Relaxed structures: Pn-3m SiC2N4(100) on Immm Na2PtO2(010)

2 cells of SiC2N4(100) on 3 of Na2PtO2(010), with [01-1] along [001]; the film is strained by +0.2% and −0.4% in the plane and −0.5% along its normal. The learned potential PET-MAD placed the film on the substrate, for up to three pairs of terminations. DFT then relaxed up to 6 Å on each side of the interface, with the rest of the substrate held and the rest of the film rigid, and the same atoms of each slab alone.

The strained slab of Pn-3m SiC2N4(100) alone (24 C, 48 N and 12 Si atoms), relaxed in r2SCAN+rVV10:
84
Lattice="0 9.351 0 -9.4078 0 0 0 0 32" pbc="T T F"
N -6.897 1.109 7.371
C -6.231 0.037 7.652
N -8.269 3.509 7.803
C -9.311 4.067 7.864
N -1.021 4.621 7.881
N -5.643 8.393 7.883
Si -7.131 2.315 8.441
Si -1.732 5.838 8.702
N -3.346 5.916 8.899
N -5.746 3.194 8.967
N -0.831 7.056 9.36
C -4.686 2.912 9.471
C -4.256 6.378 9.583
C -9.019 7.125 9.553
N -7.855 7.243 9.749
N -7.919 1.843 9.932
C -9.123 1.981 9.993
N -0.913 2.142 9.952
N -3.603 2.704 9.964
N -5.129 6.75 10.295
Si -2.262 2.426 10.909
Si -6.658 7.077 10.955
N -2.414 1.053 11.864
N -1.973 3.811 11.856
N -7.118 5.728 11.864
N -6.677 8.486 11.856
C -6.891 0.091 12.554
C -2.191 0.091 12.56
C -6.895 4.766 12.56
C -2.187 4.766 12.554
N -7.129 1.044 13.26
N -6.686 3.803 13.256
N -2.425 5.72 13.26
N -1.982 8.478 13.256
Si -6.905 2.424 14.22
Si -2.202 7.099 14.22
N -5.522 2.189 15.171
N -8.284 2.656 15.178
N -0.818 6.865 15.171
N -3.58 7.331 15.178
C -9.259 2.434 15.857
C -4.555 2.421 15.861
C -9.258 7.096 15.861
C -4.555 7.11 15.857
N -0.825 2.194 16.538
N -3.587 2.651 16.548
N -5.529 6.87 16.538
N -8.291 7.327 16.548
Si -2.203 2.429 17.501
Si -6.907 7.104 17.501
N -2.414 1.053 18.467
N -1.973 3.811 18.46
N -7.118 5.728 18.467
N -6.677 8.486 18.46
C -6.891 0.091 19.157
C -2.191 0.091 19.164
C -6.895 4.766 19.164
C -2.187 4.766 19.157
N -7.129 1.044 19.864
N -6.686 3.803 19.86
N -2.425 5.72 19.864
N -1.982 8.478 19.86
Si -6.965 2.43 20.775
Si -2.261 7.106 20.775
N -8.407 2.669 21.642
N -3.703 7.345 21.642
N -5.669 2.234 21.846
N -0.965 6.909 21.846
C -4.573 2.048 22.273
C -9.273 2.208 22.328
C -9.277 6.723 22.273
C -4.569 6.883 22.328
N -3.417 1.941 22.643
N -8.12 6.617 22.643
N -0.736 1.771 23.045
N -5.44 6.447 23.045
Si -2.208 1.069 23.327
Si -6.912 5.744 23.327
N -7.136 4.376 24.136
N -2.432 9.052 24.136
C -6.187 3.636 24.668
C -1.484 8.312 24.668
N -5.398 2.911 25.146
N -0.695 7.586 25.146
